Relaxed structures: Ni(001) on TiO2(101) (rutile structure)

The metal film is strained to fit the substrate, and the learned potential PET-MAD placed it. DFT then relaxed the substrate's upper half and the film's two nearest planes, with the rest of the film rigid.

The substrate's slab alone (48 O and 24 Ti atoms), relaxed in r2SCAN+rVV10:
72
Lattice="-5.4516 0 0 0 -13.75 0 0 0 26.9043" pbc="T T F"
O -4.374 -10.49 5.5
O -1.648 -10.135 5.5
O -4.374 -5.907 5.5
O -1.648 -5.551 5.5
O -4.374 -1.323 5.5
O -1.648 -0.968 5.5
Ti -0.374 -11.217 6.308
Ti -3.099 -9.409 6.308
Ti -0.374 -6.633 6.308
Ti -3.099 -4.825 6.308
Ti -0.374 -2.05 6.308
Ti -3.099 -0.242 6.308
O -4.751 -12.844 6.947
O -2.025 -12.364 6.947
O -4.751 -8.261 6.947
O -2.025 -7.781 6.947
O -4.751 -3.677 6.947
O -2.025 -3.198 6.947
O -0.508 -10.54 7.987
O -3.234 -10.084 7.987
O -0.508 -5.957 7.987
O -3.234 -5.501 7.987
O -0.508 -1.374 7.987
O -3.234 -0.918 7.987
Ti -4.836 -13.593 8.648
Ti -2.11 -11.615 8.649
Ti -4.836 -9.01 8.648
Ti -2.11 -7.032 8.649
Ti -4.836 -4.426 8.648
Ti -2.11 -2.449 8.649
O -0.896 -12.853 9.462
O -3.622 -12.355 9.462
O -0.896 -8.27 9.462
O -3.622 -7.772 9.462
O -0.896 -3.686 9.462
O -3.622 -3.189 9.462
O -2.087 -10.569 10.417
O -4.813 -10.056 10.417
O -2.087 -5.986 10.417
O -4.813 -5.472 10.417
O -2.087 -1.403 10.417
O -4.813 -0.889 10.417
Ti -3.609 -11.301 11.237
Ti -0.883 -9.324 11.237
Ti -3.609 -6.717 11.237
Ti -0.883 -4.74 11.237
Ti -3.609 -2.134 11.237
Ti -0.883 -0.157 11.237
O -2.482 -12.833 11.9
O -5.208 -12.375 11.9
O -2.482 -8.25 11.9
O -5.208 -7.791 11.9
O -2.482 -3.667 11.9
O -5.208 -3.208 11.9
O -3.692 -10.552 12.939
O -0.966 -10.073 12.939
O -3.692 -5.969 12.939
O -0.966 -5.489 12.939
O -3.692 -1.385 12.939
O -0.966 -0.906 12.939
Ti -2.616 -13.508 13.58
Ti -5.341 -11.7 13.58
Ti -2.616 -8.925 13.58
Ti -5.341 -7.117 13.58
Ti -2.616 -4.341 13.58
Ti -5.341 -2.533 13.58
O -4.068 -12.782 14.387
O -1.342 -12.426 14.387
O -4.068 -8.198 14.387
O -1.342 -7.843 14.387
O -4.068 -3.615 14.387
O -1.342 -3.26 14.387

The strained film alone (52 Ni atoms), relaxed in r2SCAN+rVV10:
52
Lattice="-5.4516 0 0 0 -13.75 0 0 0 26.9043" pbc="T T F"
Ni -1.286 -13.386 16.614
Ni -4.641 -12.328 16.614
Ni -2.544 -11.27 16.614
Ni -0.447 -10.213 16.614
Ni -3.802 -9.155 16.614
Ni -1.705 -8.097 16.614
Ni -5.06 -7.04 16.614
Ni -2.963 -5.982 16.614
Ni -0.866 -4.924 16.614
Ni -4.221 -3.866 16.614
Ni -2.124 -2.809 16.614
Ni -0.028 -1.751 16.614
Ni -3.383 -0.693 16.614
Ni -2.963 -12.857 18.338
Ni -0.866 -11.799 18.338
Ni -4.221 -10.741 18.338
Ni -2.124 -9.684 18.338
Ni -0.028 -8.626 18.338
Ni -3.382 -7.568 18.338
Ni -1.286 -6.511 18.338
Ni -4.641 -5.453 18.338
Ni -2.544 -4.395 18.338
Ni -0.447 -3.337 18.338
Ni -3.802 -2.28 18.338
Ni -1.705 -1.222 18.338
Ni -5.06 -0.164 18.338
Ni -1.286 -13.386 20.145
Ni -4.641 -12.328 20.145
Ni -2.544 -11.271 20.145
Ni -0.447 -10.213 20.145
Ni -3.802 -9.155 20.145
Ni -1.705 -8.098 20.145
Ni -5.06 -7.04 20.145
Ni -2.964 -5.982 20.145
Ni -0.867 -4.925 20.145
Ni -4.222 -3.867 20.145
Ni -2.125 -2.809 20.145
Ni -0.028 -1.751 20.145
Ni -3.383 -0.694 20.145
Ni -2.964 -12.857 21.879
Ni -0.867 -11.8 21.879
Ni -4.222 -10.742 21.879
Ni -2.125 -9.684 21.879
Ni -0.028 -8.626 21.879
Ni -3.383 -7.569 21.879
Ni -1.286 -6.511 21.879
Ni -4.641 -5.453 21.879
Ni -2.544 -4.396 21.879
Ni -0.447 -3.338 21.879
Ni -3.802 -2.28 21.879
Ni -1.706 -1.223 21.879
Ni -5.06 -0.165 21.879
